Relaxed point defects in CdZn3Sn4N8 (P1)

Each is one defect in a periodic cell, named by the atoms that it adds and removes. Nearby atoms may have rearranged, and its site needn't be the most stable one. Unless it was free, the lattice is the bulk crystal's, which may come from another functional.

Zn in place of one N atom (Cd4N31Sn16Zn13, charge -1), loosely relaxed in r2SCAN+rVV10:
64
Lattice="5.8832 -6.8131 -5.5203 5.8848 -6.8133 5.5222 -5.8981 -6.8262 5.5205" pbc="T T T"
N 6.36 -9.399 -3.259
Sn 5.337 -7.675 -2.741
N 5.33 -11.186 -0.686
N 5.336 -7.606 -0.689
N 2.582 -6.059 -0.721
N 2.569 -9.355 -0.612
Sn 6.429 -12.798 -0.065
Sn 0.476 -12.84 -0.019
Sn 3.398 -11.145 -0.009
Sn 9.361 -11.114 0.003
Cd 6.438 -9.381 -0.039
Cd 0.405 -9.26 -0.017
Sn 0.663 -5.613 0.025
Sn 3.495 -4.33 -0.034
Cd 0.482 -2.784 -0.025
Zn 3.456 -7.676 0.055
N 0.391 -12.81 2.044
N 6.447 -12.784 2.017
N 3.415 -14.472 2.058
N 9.29 -14.485 2.056
N 3.424 -11.145 2.111
N 9.321 -11.088 2.073
N 3.424 -7.684 2.091
N 0.511 -5.96 2.118
N 3.46 -4.29 2.051
N 0.452 -9.386 2.228
N 6.409 -9.357 2.248
N 6.347 -16.225 2.3
Zn 5.495 -11.048 2.476
Sn 2.481 -16.217 2.728
Sn 5.409 -14.464 2.691
Zn 2.256 -12.866 2.668
Zn 2.472 -5.97 2.737
Zn 8.375 -12.787 2.777
Zn -0.51 -11.107 2.751
Sn 2.447 -9.389 2.785
Sn 5.358 -7.654 2.789
Sn -0.514 -7.623 2.755
Zn -0.507 -4.31 2.801
Sn 8.331 -16.144 2.863
Zn 4.255 -12.425 4.007
N 5.371 -18.004 4.8
N 2.685 -16.186 4.79
N 5.316 -14.08 4.766
N 2.378 -12.812 4.812
N -0.503 -11.215 4.767
N -3.214 -9.377 4.82
N 2.487 -9.243 4.845
N -0.591 -7.545 4.813
N -3.477 -6.019 4.82
N 2.485 -5.949 4.784
N 5.351 -7.676 4.853
Sn 0.483 -12.823 5.535
Cd 0.401 -9.378 5.549
Zn -2.469 -7.645 5.522
Zn 3.417 -7.609 5.531
Zn 3.386 -14.475 5.573
Sn 3.452 -10.881 5.686
N 3.414 -14.466 7.584
N 0.471 -12.808 7.615
N 3.361 -11.066 7.756
Sn 2.511 -16.191 8.301
Zn 2.421 -12.802 8.289
Zn -0.51 -11.14 8.295

Zn in place of one N atom (Cd4N31Sn16Zn13, charge +2, atomic moments summing to 0.7 μB), loosely relaxed in r2SCAN+rVV10:
64
Lattice="5.8832 -6.8131 -5.5203 5.8848 -6.8133 5.5222 -5.8981 -6.8262 5.5205" pbc="T T T"
N 6.358 -9.341 -3.238
Sn 5.329 -7.61 -2.749
N 5.356 -11.177 -0.755
N 2.41 -12.754 -0.657
N 2.545 -9.307 -0.727
N 5.249 -7.573 -0.699
N 2.397 -5.968 -0.686
Sn 0.417 -12.752 -0.111
Sn 3.452 -11.029 -0.094
Sn 6.373 -12.757 0.039
Sn 9.307 -11.212 0.038
Cd 6.339 -9.356 0.023
Cd 0.445 -9.338 0.005
Zn 3.379 -7.611 0.009
Sn 0.484 -5.92 0.046
Sn 3.499 -4.353 0.025
Cd 0.524 -2.47 0.043
N 9.281 -14.446 2.041
N 0.367 -12.753 1.979
N 3.426 -11.02 2.003
N 3.394 -7.631 2.046
N 6.365 -12.745 2.112
Zn 2.296 -12.626 2.119
N 9.287 -11.087 2.114
N 0.466 -5.956 2.111
N 3.413 -4.265 2.095
N 6.327 -16.19 2.264
N 3.341 -14.363 2.318
N 6.356 -9.365 2.269
N 0.446 -9.347 2.264
Sn 8.337 -16.151 2.735
Sn 5.393 -14.443 2.733
Sn 5.344 -7.621 2.728
Sn 2.438 -16.217 2.8
Zn 8.326 -12.779 2.79
Zn -0.538 -11.084 2.774
Zn 5.374 -11.074 2.774
Sn 2.455 -9.331 2.756
Zn 2.432 -5.963 2.763
Zn -0.492 -4.264 2.755
Sn -0.514 -7.612 2.875
Zn 3.168 -13.316 4.281
N 5.284 -17.936 4.758
N 5.118 -14.235 4.812
N -0.497 -11.277 4.788
N 5.433 -11.094 4.8
N 2.606 -9.334 4.815
N 5.289 -7.548 4.78
N 2.398 -6.011 4.815
N 2.583 -16.282 4.862
N -3.219 -9.392 4.914
N -0.58 -7.561 4.93
Sn 0.606 -12.895 5.471
Sn 3.506 -11.03 5.523
Cd 0.469 -9.434 5.514
Zn -2.496 -7.615 5.489
Zn 3.413 -7.636 5.521
Zn 3.613 -15.024 5.9
N 0.485 -12.774 7.578
N 3.415 -11.064 7.609
N 3.405 -14.509 7.736
Zn -0.527 -11.117 8.249
Zn 2.419 -12.758 8.27
Sn 2.418 -16.241 8.393

Sn in place of one N atom (Cd4N31Sn17Zn12, charge +1), loosely relaxed in r2SCAN+rVV10:
64
Lattice="5.8832 -6.8131 -5.5203 5.8848 -6.8133 5.5222 -5.8981 -6.8262 5.5205" pbc="T T T"
N 6.403 -9.426 -3.286
Sn 5.392 -7.757 -2.725
N 2.69 -9.334 -0.759
N 2.41 -12.725 -0.662
N 5.364 -11.148 -0.73
N 5.341 -7.534 -0.688
N 2.46 -5.968 -0.676
Sn 0.484 -12.77 0.031
Sn 6.408 -12.722 0.039
Sn 3.471 -11.079 0.031
Sn 9.32 -11.122 -0.027
Zn 3.446 -7.629 0.032
Sn 0.527 -6.001 0.039
Sn 3.429 -4.263 0.009
Cd 0.51 -2.563 -0.021
Cd 6.383 -9.35 0.056
Sn 0.278 -9.709 1.988
N 3.348 -14.453 2.083
N 9.347 -14.424 2.061
N 0.463 -12.876 2.112
N 6.4 -12.766 2.1
N 3.575 -11.127 2.106
N 9.127 -11.119 2.052
N 3.509 -7.604 2.078
N 0.496 -5.924 2.109
N 3.388 -4.262 2.065
N 6.355 -16.153 2.287
N 6.375 -9.328 2.294
Sn 8.413 -16.159 2.678
Sn 5.299 -14.377 2.718
Sn 2.477 -16.187 2.798
Zn 8.263 -12.84 2.805
Zn 2.457 -12.727 2.773
Zn 5.479 -11.087 2.797
Sn 5.436 -7.554 2.786
Zn 2.449 -5.983 2.77
Zn -0.477 -4.268 2.783
Zn -0.972 -11.719 2.877
Sn 2.722 -9.359 2.86
Sn -0.697 -7.43 2.901
N 5.252 -18.139 4.645
N -0.552 -11.174 4.728
N 5.299 -14.355 4.803
N 2.459 -12.768 4.808
N 5.401 -11.214 4.81
N -3.236 -9.335 4.815
N 5.366 -7.554 4.838
N 2.428 -5.982 4.817
Cd 6.362 -16.266 4.88
N 2.629 -16.17 4.852
N 2.709 -9.364 4.938
N -0.618 -7.485 4.964
Sn 0.539 -12.773 5.495
Cd 0.509 -9.329 5.481
Zn 3.475 -7.592 5.533
Zn 3.42 -14.441 5.56
Sn 3.512 -11.151 5.552
Zn -2.532 -7.596 5.574
N 0.492 -12.712 7.55
N 3.269 -14.339 7.604
N 3.456 -11.09 7.621
Zn -0.566 -11.127 8.162
Sn 2.468 -16.13 8.288
Zn 2.375 -12.679 8.323

Sn in place of one N atom (Cd4N31Sn17Zn12, charge +3), relaxed in r2SCAN+rVV10:
64
Lattice="5.8832 -6.8131 -5.5203 5.8848 -6.8133 5.5222 -5.8981 -6.8262 5.5205" pbc="T T T"
N 6.352 -9.338 -3.269
Sn 5.375 -7.578 -2.716
N 5.381 -11.127 -0.699
N 5.404 -7.405 -0.652
N 2.385 -5.96 -0.703
N 2.392 -12.775 -0.553
N 2.608 -9.269 -0.578
Sn 0.354 -12.774 -0.127
Sn 3.474 -11.046 -0.054
Sn 6.372 -12.745 0.031
Sn 9.282 -11.159 0.005
Cd 6.354 -9.279 0.026
Zn 3.466 -7.55 0.045
Sn 3.448 -4.331 0.011
Cd 0.39 -2.6 0.001
Cd 0.472 -9.395 0.051
Sn 0.489 -5.965 0.05
Zn 2.326 -12.908 1.816
N 3.477 -14.609 1.959
N 0.387 -12.756 1.964
N 9.311 -14.44 2.096
N 6.358 -12.78 2.113
N 3.4 -11.116 2.061
N 9.289 -11.083 2.076
N 3.392 -7.664 2.061
N 0.473 -5.938 2.099
N 3.412 -4.319 2.079
N 6.431 -16.274 2.24
N 0.451 -9.362 2.283
N 6.337 -9.384 2.285
N -2.451 -4.227 2.365
Sn 5.449 -14.561 2.635
Sn 2.453 -16.248 2.739
Zn 5.395 -11.071 2.719
Zn 8.329 -12.758 2.771
Zn -0.532 -11.099 2.754
Sn 2.457 -9.373 2.763
Sn -0.504 -7.611 2.823
Sn 5.324 -7.644 2.757
Zn 2.44 -5.99 2.767
Zn -0.438 -4.252 2.818
Sn 8.363 -16.078 2.91
Sn 3.475 -12.911 4.048
N 5.27 -17.935 4.755
N 2.576 -16.224 4.807
N 5.242 -14.334 4.752
N 5.023 -11.344 4.821
N -0.566 -11.179 4.775
N 2.569 -9.245 4.83
N 5.258 -7.604 4.809
N 2.395 -5.981 4.814
N -3.37 -9.443 4.858
N -0.597 -7.507 4.855
Zn -2.484 -7.741 5.415
Cd 0.418 -9.354 5.481
Sn 0.617 -12.637 5.617
Zn 3.391 -7.571 5.564
Zn 3.618 -14.955 5.808
Sn 3.235 -10.839 5.879
N 3.403 -14.497 7.675
N 0.484 -12.791 7.698
Sn 2.42 -16.242 8.336
Zn -0.545 -11.113 8.268
Zn 2.419 -12.795 8.372

Sn in place of one N atom (Cd4N31Sn17Zn12, charge +5), loosely relaxed in r2SCAN+rVV10:
64
Lattice="5.8832 -6.8131 -5.5203 5.8848 -6.8133 5.5222 -5.8981 -6.8262 5.5205" pbc="T T T"
N 6.495 -9.444 -3.366
Sn 5.552 -7.729 -2.933
Zn 4.093 -6.107 -1.583
N 5.358 -11.138 -0.798
N 5.348 -7.466 -0.819
N 8.341 -12.733 -0.702
N 2.642 -9.329 -0.697
N 2.478 -5.836 -0.594
Sn 0.559 -12.751 -0.08
Sn 6.39 -12.729 -0.078
Sn 9.355 -11.051 -0.094
Cd 0.522 -9.301 -0.112
Cd 0.522 -2.535 -0.107
Sn 3.475 -11.091 -0.041
Cd 6.362 -9.342 -0.022
Sn 0.516 -5.907 -0.036
Sn 3.413 -4.093 0.122
Zn 3.412 -7.745 0.157
N 3.442 -14.427 2.032
N 0.548 -12.719 2.03
N 6.314 -12.698 1.996
N 3.45 -11.064 2.041
N 9.385 -10.998 2.037
N 0.549 -5.927 2.047
N 9.399 -14.344 2.106
N 3.421 -7.62 2.113
N 6.366 -9.314 2.222
N 3.511 -4.214 2.152
N 6.415 -16.123 2.251
Zn 8.187 -12.663 2.434
Sn -0.306 -10.841 2.578
Sn 5.378 -14.395 2.744
Zn 2.542 -12.753 2.742
Zn 5.402 -11.037 2.731
Zn -0.472 -4.245 2.726
Sn 2.551 -16.128 2.799
Sn 8.416 -16.102 2.755
Sn 2.61 -9.371 2.813
Sn 5.399 -7.57 2.784
Sn -0.626 -7.428 2.764
Zn 2.487 -5.91 2.759
N -0.612 -11.273 4.659
N 5.363 -11.145 4.734
N 5.392 -17.938 4.817
N 2.616 -16.108 4.847
N 5.354 -14.326 4.811
N 2.487 -12.721 4.778
N -3.225 -9.256 4.77
N 2.624 -9.313 4.847
N -0.544 -7.557 4.783
N 5.333 -7.504 4.837
N -3.406 -5.932 4.764
Zn 3.453 -14.392 5.479
Sn 0.616 -12.788 5.545
Sn 3.494 -11.072 5.525
Zn -2.456 -7.567 5.517
Zn 3.437 -7.557 5.51
Cd 0.499 -9.341 5.556
N 3.388 -14.399 7.517
N 0.509 -12.73 7.592
N 3.466 -11.011 7.591
Sn 2.454 -16.1 8.25
Zn 2.459 -12.674 8.254
Zn -0.423 -11.034 8.288

Sn in place of one N atom (Cd4N31Sn17Zn12, charge -1), loosely relaxed in r2SCAN+rVV10:
64
Lattice="5.8832 -6.8131 -5.5203 5.8848 -6.8133 5.5222 -5.8981 -6.8262 5.5205" pbc="T T T"
N 6.356 -9.409 -3.271
Sn 5.336 -7.735 -2.72
N 2.724 -9.34 -0.846
N 2.383 -12.723 -0.665
N 5.343 -11.16 -0.733
N 5.332 -7.573 -0.678
N 2.402 -6.008 -0.678
Sn 6.388 -12.743 0.009
Sn 3.44 -11.068 0.008
Sn 9.314 -11.126 -0.012
Zn 3.426 -7.652 0.02
Sn 0.468 -6.03 0.016
Sn 3.363 -4.315 0.042
Cd 0.488 -2.569 -0.002
Sn 0.458 -12.743 0.054
Cd 6.366 -9.376 0.066
N 3.306 -14.467 2.039
N 9.303 -14.431 2.044
Sn 0.294 -9.646 1.988
N 0.445 -12.921 2.114
N 6.378 -12.781 2.063
N 9.095 -11.165 2.055
N 3.566 -11.131 2.085
N 3.544 -7.584 2.067
N 0.466 -5.837 2.081
N 3.349 -4.259 2.096
N 6.317 -16.167 2.215
N 6.379 -9.339 2.302
Sn 8.361 -16.171 2.63
Sn 5.267 -14.396 2.651
Sn 2.43 -16.183 2.8
Zn 8.251 -12.841 2.798
Zn 2.416 -12.731 2.755
Zn 5.466 -11.104 2.773
Sn 2.727 -9.341 2.836
Sn 5.448 -7.563 2.809
Sn -0.696 -7.397 2.827
Zn 2.421 -5.99 2.758
Zn -0.526 -4.242 2.78
Zn -0.855 -11.542 2.904
N 5.242 -18.113 4.644
N 5.214 -14.309 4.695
N 2.411 -12.769 4.795
N 5.381 -11.205 4.788
N -3.265 -9.371 4.816
N 2.417 -5.983 4.801
N 2.601 -16.179 4.853
N -0.634 -11.26 4.876
N 2.703 -9.355 4.923
N -0.649 -7.484 4.909
N 5.364 -7.549 4.855
Cd 6.367 -16.191 4.965
Cd 0.458 -9.374 5.37
Zn 3.391 -14.439 5.542
Sn 0.503 -12.809 5.534
Sn 3.482 -11.153 5.515
Zn -2.56 -7.611 5.528
Zn 3.463 -7.591 5.529
N 3.239 -14.351 7.588
N 0.49 -12.72 7.586
N 3.419 -11.101 7.581
Zn -0.588 -11.122 8.166
Sn 2.489 -16.166 8.282
Zn 2.369 -12.69 8.324

Sn in place of one N atom (Cd4N31Sn17Zn12, charge +2, atomic moments summing to 0.7 μB), relaxed in r2SCAN+rVV10:
64
Lattice="5.8832 -6.8131 -5.5203 5.8848 -6.8133 5.5222 -5.8981 -6.8262 5.5205" pbc="T T T"
N 6.405 -9.415 -3.296
Sn 5.403 -7.743 -2.721
N 2.709 -9.346 -0.753
N 2.424 -12.745 -0.674
N 5.377 -11.166 -0.749
N 5.345 -7.529 -0.685
N 2.466 -5.968 -0.676
Sn 0.507 -12.794 0.032
Sn 6.42 -12.737 0.023
Sn 3.488 -11.103 0.012
Sn 9.309 -11.119 -0.02
Cd 6.38 -9.355 0.045
Zn 3.451 -7.629 0.029
Sn 0.53 -5.988 0.02
Sn 3.429 -4.266 0.031
Cd 0.501 -2.559 -0.029
Sn 0.229 -9.694 2.039
N 3.357 -14.462 2.073
N 9.359 -14.427 2.06
N 0.466 -12.833 2.115
N 6.417 -12.771 2.083
N 3.588 -11.164 2.085
N 9.155 -11.108 2.06
N 3.487 -7.626 2.074
N 0.497 -5.936 2.096
N 3.398 -4.271 2.092
N 6.365 -16.147 2.304
N 6.365 -9.334 2.283
Sn 8.426 -16.161 2.682
Sn 5.304 -14.371 2.716
Sn 2.478 -16.188 2.797
Zn 8.274 -12.849 2.803
Zn 2.463 -12.745 2.773
Zn 5.489 -11.099 2.78
Sn 2.761 -9.409 2.834
Sn 5.423 -7.563 2.777
Zn 2.451 -5.993 2.77
Zn -0.475 -4.258 2.768
Zn -0.986 -11.739 2.924
Sn -0.788 -7.35 2.877
N 5.297 -18.079 4.745
N 2.629 -16.172 4.85
N 5.29 -14.343 4.804
N 2.449 -12.767 4.806
N -0.553 -11.17 4.752
N 5.395 -11.207 4.795
N -3.242 -9.347 4.821
N 5.354 -7.542 4.83
N 2.446 -5.985 4.814
Cd 6.401 -16.213 4.896
N 2.698 -9.366 4.906
N -0.606 -7.502 4.918
Zn 3.403 -14.436 5.542
Sn 0.537 -12.771 5.515
Sn 3.506 -11.153 5.541
Cd 0.514 -9.334 5.5
Zn 3.471 -7.602 5.534
Zn -2.522 -7.62 5.568
N 3.213 -14.335 7.583
N 0.458 -12.698 7.571
N 3.455 -11.096 7.611
Zn -0.559 -11.099 8.213
Sn 2.45 -16.136 8.298
Zn 2.337 -12.663 8.318

Sn in place of one N atom (Cd4N31Sn17Zn12, charge +4, atomic moments summing to 0.7 μB), loosely relaxed in r2SCAN+rVV10:
64
Lattice="5.8832 -6.8131 -5.5203 5.8848 -6.8133 5.5222 -5.8981 -6.8262 5.5205" pbc="T T T"
N 6.499 -9.463 -3.362
Sn 5.549 -7.757 -2.93
Zn 4.059 -6.15 -1.591
N 5.342 -11.13 -0.782
N 5.351 -7.485 -0.82
N 8.326 -12.735 -0.713
N 2.636 -9.318 -0.701
N 2.462 -5.837 -0.59
Sn 0.569 -12.763 -0.078
Sn 6.369 -12.74 -0.092
Sn 9.34 -11.059 -0.098
Cd 0.516 -9.306 -0.094
Cd 0.527 -2.543 -0.106
Sn 3.465 -11.069 -0.002
Cd 6.372 -9.35 -0.012
Sn 0.5 -5.895 -0.028
Sn 3.412 -4.103 0.124
Zn 3.417 -7.747 0.169
N 3.432 -14.399 2.024
N 0.556 -12.78 2.027
N 6.268 -12.694 1.985
N 9.299 -11.046 2.028
N 0.555 -5.878 2.046
N 9.39 -14.344 2.119
N 3.385 -10.966 2.075
N 3.495 -7.537 2.104
N 6.394 -9.306 2.229
N 3.528 -4.183 2.154
N 6.407 -16.127 2.253
Zn 8.134 -12.67 2.434
Sn -0.379 -10.933 2.572
Sn 5.367 -14.398 2.743
Zn 2.541 -12.707 2.745
Zn 5.359 -11.005 2.718
Sn -0.443 -7.546 2.724
Zn 2.494 -5.876 2.742
Zn -0.487 -4.26 2.736
Sn 2.553 -16.105 2.795
Sn 8.409 -16.112 2.753
Sn 2.481 -9.217 2.781
Sn 5.429 -7.567 2.791
N -0.632 -11.316 4.683
N 5.356 -11.141 4.719
N 5.386 -17.952 4.821
N 2.625 -16.102 4.845
N 5.36 -14.326 4.808
N 2.491 -12.728 4.787
N -3.222 -9.261 4.776
N 2.617 -9.294 4.839
N -0.537 -7.572 4.767
N 5.338 -7.511 4.845
N -3.394 -5.916 4.773
Zn 3.468 -14.391 5.507
Sn 3.482 -11.047 5.494
Cd 0.495 -9.36 5.55
Zn -2.436 -7.561 5.491
Zn 3.434 -7.556 5.507
Sn 0.615 -12.805 5.551
N 3.496 -14.425 7.544
N 0.571 -12.738 7.604
N 3.471 -11.002 7.569
Sn 2.484 -16.093 8.25
Zn 2.541 -12.698 8.256
Zn -0.406 -11.053 8.289

Sn in place of one Cd atom (Cd3N32Sn17Zn12, charge +2), loosely relaxed in r2SCAN+rVV10:
64
Lattice="5.8832 -6.8131 -5.5203 5.8848 -6.8133 5.5222 -5.8981 -6.8262 5.5205" pbc="T T T"
N 6.36 -9.366 -3.28
Sn 5.361 -7.631 -2.753
N 5.331 -11.169 -0.742
N 2.476 -9.389 -0.658
N 5.301 -7.563 -0.696
N 2.439 -5.969 -0.709
Sn 0.523 -12.813 0.02
Sn 6.392 -12.769 -0.012
Sn 3.45 -11.154 0.013
Sn 9.312 -11.11 0.011
Sn 0.487 -9.376 -0.04
Cd 6.386 -9.364 0.008
Zn 3.424 -7.614 0.01
Sn 0.53 -5.94 0.023
Sn 3.466 -4.298 -0.012
Cd 0.459 -2.559 -0.023
N 3.406 -14.47 2.063
N 9.294 -14.468 2.066
N 0.48 -12.777 2.084
N 6.372 -12.77 2.072
N 3.403 -11.101 2.081
N 9.306 -11.078 2.08
N 0.476 -9.352 2.063
N 3.403 -7.658 2.052
N 0.489 -5.954 2.089
N 3.434 -4.276 2.074
N 6.345 -16.188 2.316
N 6.353 -9.368 2.27
Sn 2.459 -16.196 2.747
Sn 8.359 -16.182 2.734
Sn 5.346 -14.428 2.74
Zn -0.524 -11.123 2.748
Zn 2.455 -5.962 2.75
Zn 2.432 -12.793 2.769
Zn 8.329 -12.773 2.755
Zn 5.382 -11.098 2.753
Sn 2.489 -9.373 2.76
Sn -0.553 -7.604 2.769
Sn 5.353 -7.62 2.759
Zn -0.5 -4.269 2.753
N 2.64 -16.186 4.806
N 2.437 -12.819 4.825
N -0.529 -11.187 4.759
N 5.322 -11.229 4.774
N -3.276 -9.376 4.832
N 2.6 -9.371 4.813
N -0.55 -7.568 4.814
N 5.299 -7.511 4.816
N -3.451 -5.985 4.806
N 2.451 -5.96 4.811
N 5.406 -17.901 4.854
N 5.407 -14.474 4.866
Zn 3.395 -14.471 5.535
Sn 0.493 -12.797 5.516
Sn 3.426 -11.131 5.516
Zn -2.464 -7.659 5.52
Zn 3.41 -7.641 5.525
Cd 0.47 -9.385 5.554
N 3.402 -14.476 7.576
N 0.472 -12.77 7.597
N 3.412 -11.09 7.602
Sn 2.453 -16.188 8.297
Zn 2.425 -12.783 8.268
Zn -0.518 -11.116 8.255

Sn in place of one Zn atom (Cd4N32Sn17Zn11, charge +2), loosely relaxed in r2SCAN+rVV10:
64
Lattice="5.8832 -6.8131 -5.5203 5.8848 -6.8133 5.5222 -5.8981 -6.8262 5.5205" pbc="T T T"
N 6.368 -9.38 -3.25
Sn 5.378 -7.632 -2.818
N 5.34 -11.181 -0.739
N 2.611 -9.384 -0.719
N 5.34 -7.551 -0.716
N 2.422 -5.958 -0.696
Sn 0.499 -12.781 0
Sn 6.386 -12.784 -0.003
Sn 3.455 -11.172 0.009
Sn 9.334 -11.123 -0.009
Cd 0.41 -9.393 0.006
Cd 6.418 -9.406 0.002
Sn 3.421 -7.641 -0.016
Sn 0.446 -5.955 0.016
Sn 3.473 -4.24 0.007
Cd 0.491 -2.558 0.008
N 3.404 -14.474 2.046
N 9.287 -14.465 2.092
N 0.484 -12.775 2.076
N 6.366 -12.769 2.072
N 3.413 -11.094 2.079
N 9.301 -11.089 2.072
N 3.418 -7.672 2.063
N 0.49 -5.964 2.08
N 3.419 -4.276 2.073
N 6.336 -16.195 2.258
N 0.461 -9.375 2.254
N 6.356 -9.367 2.251
Sn 8.333 -16.207 2.698
Zn 8.308 -12.756 2.699
Zn -0.524 -11.113 2.746
Sn 2.474 -16.184 2.767
Sn 5.346 -14.439 2.759
Zn 2.44 -12.8 2.751
Zn 5.387 -11.099 2.75
Sn 2.437 -9.419 2.8
Sn -0.543 -7.631 2.774
Sn 5.402 -7.629 2.809
Zn 2.419 -5.921 2.778
Zn -0.504 -4.289 2.761
N 5.332 -18.019 4.773
N 2.632 -16.188 4.82
N 5.318 -14.371 4.814
N 2.435 -12.798 4.807
N -0.549 -11.21 4.77
N 5.35 -11.173 4.77
N -3.278 -9.367 4.803
N 2.627 -9.365 4.84
N -0.579 -7.554 4.824
N 5.31 -7.551 4.848
N -3.464 -5.977 4.8
N 2.433 -5.978 4.812
Zn 3.419 -14.463 5.524
Sn 0.529 -12.756 5.536
Sn 3.454 -11.128 5.511
Cd 0.464 -9.371 5.514
Zn -2.474 -7.643 5.517
Zn 3.411 -7.628 5.531
N 3.406 -14.474 7.57
N 0.474 -12.783 7.599
N 3.418 -11.104 7.592
Sn 2.466 -16.189 8.266
Zn 2.444 -12.795 8.268
Zn -0.517 -11.112 8.279

Zn in place of one Sn atom (Cd10N80Sn39Zn31, charge -2), relaxed in r2SCAN+rVV10:
160
Lattice="0.0149 13.6393 -0.0002 5.8825 -6.813 -11.0416 -11.7762 6.8068 -5.523" pbc="T T T"
N -2.483 -0.84 -14.505
N -5.406 0.85 -14.484
N -2.463 2.551 -14.452
N -2.501 5.971 -14.511
N -5.404 7.676 -14.479
N -2.464 9.364 -14.485
N -5.386 4.241 -14.267
N -5.41 11.076 -14.298
Sn -0.538 -0.805 -13.798
Zn -3.424 0.912 -13.817
Zn -0.553 2.541 -13.815
Zn -6.353 2.567 -13.813
Zn -3.402 4.266 -13.786
Sn -6.373 5.951 -13.803
Sn -0.604 5.987 -13.803
Zn -3.419 7.611 -13.823
Zn -6.384 9.334 -13.808
Zn -0.494 9.34 -13.812
Sn -3.401 11.084 -13.802
Sn -6.409 12.828 -13.796
N -6.436 2.423 -11.778
N -0.523 2.433 -11.78
N -3.243 4.285 -11.755
N 2.462 7.675 -11.751
N -6.419 9.257 -11.783
N -0.524 9.266 -11.781
N 2.634 -2.551 -11.744
N -0.561 -0.745 -11.738
N -3.444 0.833 -11.745
N 2.446 0.837 -11.746
N 2.645 4.271 -11.738
N -6.465 6.083 -11.737
N -0.551 6.088 -11.736
N -3.442 7.667 -11.748
N -3.243 11.086 -11.739
N -6.443 12.894 -11.74
Sn -2.452 2.554 -11.097
Cd -5.344 4.254 -11.122
Cd 0.479 4.259 -11.058
Zn -2.471 5.962 -11.066
Sn -5.371 7.655 -11.052
Sn 0.526 7.67 -11.053
Sn -8.321 9.322 -11.056
Sn 3.467 -4.298 -11.04
Cd 0.49 -2.562 -11.038
Zn -2.465 -0.817 -11.04
Zn 3.439 -0.827 -11.028
Sn 0.509 0.85 -11.04
Sn 3.457 2.51 -11.05
Zn -8.348 5.984 -11.043
Zn 3.435 6.006 -11.04
Sn -2.429 9.324 -11.05
Cd -5.391 11.073 -11.045
Zn -8.341 12.804 -11.046
Sn -5.355 14.487 -11.046
Sn -8.311 16.14 -11.049
N 3.412 -4.278 -8.963
N 3.417 -0.824 -8.979
N 0.491 0.859 -8.96
N -2.465 2.529 -8.979
N 3.42 2.548 -8.969
N -8.368 5.976 -8.984
N -2.476 5.989 -8.982
N 3.419 5.989 -8.986
N -5.4 7.676 -8.97
N 0.496 7.681 -8.97
N -8.352 9.351 -8.984
N -2.459 9.361 -8.964
N -8.357 12.79 -8.997
N -2.462 12.795 -8.981
N -5.39 14.492 -8.968
N -8.35 16.172 -8.969
N -5.426 4.254 -8.802
N 0.474 4.269 -8.786
N -5.408 11.077 -8.785
N 0.491 11.086 -8.776
Sn 2.488 -2.543 -8.282
Sn -0.53 -0.811 -8.273
Zn -3.445 0.856 -8.296
Zn 2.456 0.85 -8.288
Zn -6.394 2.526 -8.287
Zn -0.512 2.535 -8.299
Sn -3.417 4.253 -8.317
Sn 2.478 4.272 -8.291
Sn -6.412 5.998 -8.285
Sn -0.534 6.014 -8.283
Zn -9.323 7.675 -8.278
Zn -3.445 7.669 -8.287
Zn 2.454 7.68 -8.289
Zn -6.394 9.344 -8.282
Zn -0.489 9.355 -8.286
Sn -9.291 11.067 -8.277
Sn -3.406 11.081 -8.278
Sn -6.412 12.826 -8.275
Zn -9.32 14.479 -8.288
Sn -9.285 17.895 -8.276
N -0.54 2.439 -6.267
N -6.432 9.256 -6.268
N -0.533 9.259 -6.258
N -6.414 16.066 -6.258
N 2.623 -2.553 -6.219
N -0.567 -0.738 -6.215
N 2.434 0.845 -6.228
N -3.261 4.261 -6.244
N 2.634 4.269 -6.233
N -6.454 6.075 -6.225
N -0.564 6.084 -6.224
N -9.329 7.67 -6.232
N -3.452 7.659 -6.224
N 2.442 7.663 -6.228
N -9.125 11.077 -6.239
N -3.251 11.082 -6.218
N -6.447 12.894 -6.226
N -9.329 14.471 -6.239
N -3.441 14.473 -6.23
N -9.13 17.896 -6.219
Sn 0.507 0.854 -5.516
Sn -2.446 2.51 -5.54
Cd -5.404 4.253 -5.528
Cd 0.488 4.26 -5.532
Zn -8.358 6.002 -5.519
Zn -2.467 5.986 -5.527
Sn -11.251 7.67 -5.515
Sn -5.39 7.671 -5.518
Sn 0.514 7.667 -5.518
Sn -2.435 9.324 -5.522
Cd -5.411 11.069 -5.508
Cd 0.498 11.077 -5.519
Zn -8.35 12.79 -5.464
Zn -2.454 12.812 -5.515
Sn -11.251 14.464 -5.506
Sn -5.371 14.473 -5.503
Sn -8.317 16.133 -5.519
Cd -11.278 17.885 -5.516
Sn -8.323 9.348 -5.444
Cd -11.232 11.069 -5.426
N -2.462 2.542 -3.456
N -2.461 5.972 -3.469
N -2.455 12.798 -3.463
N 0.489 0.863 -3.442
N -5.38 7.668 -3.441
N 0.494 7.678 -3.445
N -2.456 9.362 -3.442
N -5.381 14.478 -3.431
N -5.413 4.257 -3.265
N 0.485 4.266 -3.281
N -5.403 11.081 -3.254
N 0.487 11.086 -3.258
Zn -0.494 2.544 -2.76
Sn -3.412 4.26 -2.762
Zn -3.431 7.664 -2.766
Zn -0.49 9.352 -2.757
Sn -3.411 11.087 -2.756
Zn -3.432 14.488 -2.769
Sn -0.516 6 -2.743
Sn -0.514 12.832 -2.744
N -0.519 2.456 -0.742
N -0.547 6.068 -0.695
N -0.521 9.254 -0.735
N -0.544 12.908 -0.691
